Relaxed crystal structures

CsCrF4 (P-62m), relaxed in r2SCAN+U+rVV10:
{"group": "P-62m", "cell": {"a": 9.482, "c": 3.875}, "sites": [["Cs", "3g", 0.574, 0, 0.5], ["Cr", "3f", 0.2277, 0, 0], ["F", "3f", 0.83, 0, 0], ["F", "3g", 0.2221, 0, 0.5], ["F", "6j", 0.4442, 0.1634, 0]]}

CsCrF3 (C2/c), relaxed in r2SCAN+U+rVV10:
{"group": "C2/c", "cell": {"a": 6.294, "b": 10.528, "c": 5.601, "beta": 90.37}, "sites": [["Cr", "4a", 0, 0, 0], ["Cs", "4e", 0, 0.3379, 0.25], ["F", "4e", 0, 0.8635, 0.25], ["F", "8f", 0.2277, 0.0809, 0.1836]]}

CaCrF5 (C2/c), relaxed in r2SCAN+U+rVV10:
{"group": "C2/c", "cell": {"a": 8.94, "b": 6.429, "c": 7.503, "beta": 114.93}, "sites": [["Cr", "4a", 0, 0, 0], ["Ca", "4e", 0, 0.5454, 0.25], ["F", "4e", 0, 0.9233, 0.25], ["F", "8f", 0.0151, 0.7063, 0.9716], ["F", "8f", 0.2301, 0.0258, 0.1198]]}

CaCrF5 (C2/c), relaxed in r2SCAN:
{"group": "C2/c", "cell": {"a": 8.961, "b": 6.454, "c": 7.526, "beta": 114.9}, "sites": [["Cr", "4a", 0, 0, 0], ["Ca", "4e", 0, 0.5447, 0.25], ["F", "4e", 0, 0.9246, 0.25], ["F", "8f", 0.0126, 0.707, 0.9713], ["F", "8f", 0.2297, 0.0222, 0.1186]]}

CsCrF4 (C2/c), relaxed in r2SCAN+U+rVV10:
{"group": "C2/c", "cell": {"a": 6.186, "b": 14.928, "c": 5.008, "beta": 97.84}, "sites": [["Cr", "4e", 0, 0.0559, 0.25], ["Cs", "4e", 0.5, 0.1756, 0.75], ["F", "8f", 0.8335, 0.0407, 0.8967], ["F", "8f", 0.8099, 0.1428, 0.3447]]}

CrSbF8 (C2/c), relaxed in r2SCAN+U+rVV10:
{"group": "C2/c", "cell": {"a": 10.716, "b": 14.007, "c": 4.999, "beta": 117.77}, "sites": [["Cr", "4e", 0, 0.0543, 0.25], ["Sb", "4d", 0.25, 0.25, 0.5], ["F", "8f", 0.106, 0.0428, 0.6793], ["F", "8f", 0.1214, 0.151, 0.2171], ["F", "8f", 0.1423, 0.3471, 0.2438], ["F", "8f", 0.1364, 0.2517, 0.6911]]}

Cr(AsF6)F2 (C2/c), relaxed in r2SCAN+U+rVV10:
{"group": "C2/c", "cell": {"a": 10.742, "b": 13.455, "c": 5.007, "beta": 120.81}, "sites": [["Cr", "4e", 0, 0.0568, 0.25], ["As", "4d", 0.25, 0.25, 0.5], ["F", "8f", 0.1087, 0.0441, 0.6926], ["F", "8f", 0.1231, 0.1569, 0.2209], ["F", "8f", 0.1509, 0.3429, 0.2514], ["F", "8f", 0.1469, 0.2571, 0.6687]]}

CrGeF7 (Imma), relaxed in r2SCAN+U+rVV10:
{"group": "Imma", "cell": {"a": 7.122, "b": 10.496, "c": 6.095}, "sites": [["Ge", "4a", 0, 0, 0], ["Cr", "4c", 0.25, 0.25, 0.25], ["F", "4e", 0, 0.25, 0.3591], ["F", "8h", 0, 0.0274, 0.7232], ["F", "16j", 0.1843, 0.1243, 0.035]]}

FrCrF4 (P-62m), relaxed in r2SCAN+U+rVV10:
{"group": "P-62m", "cell": {"a": 9.652, "c": 3.891}, "sites": [["Fr", "3g", 0.5732, 0, 0.5], ["Cr", "3f", 0.2239, 0, 0], ["F", "3f", 0.8335, 0, 0], ["F", "3g", 0.2186, 0, 0.5], ["F", "6j", 0.4368, 0.1607, 0]]}
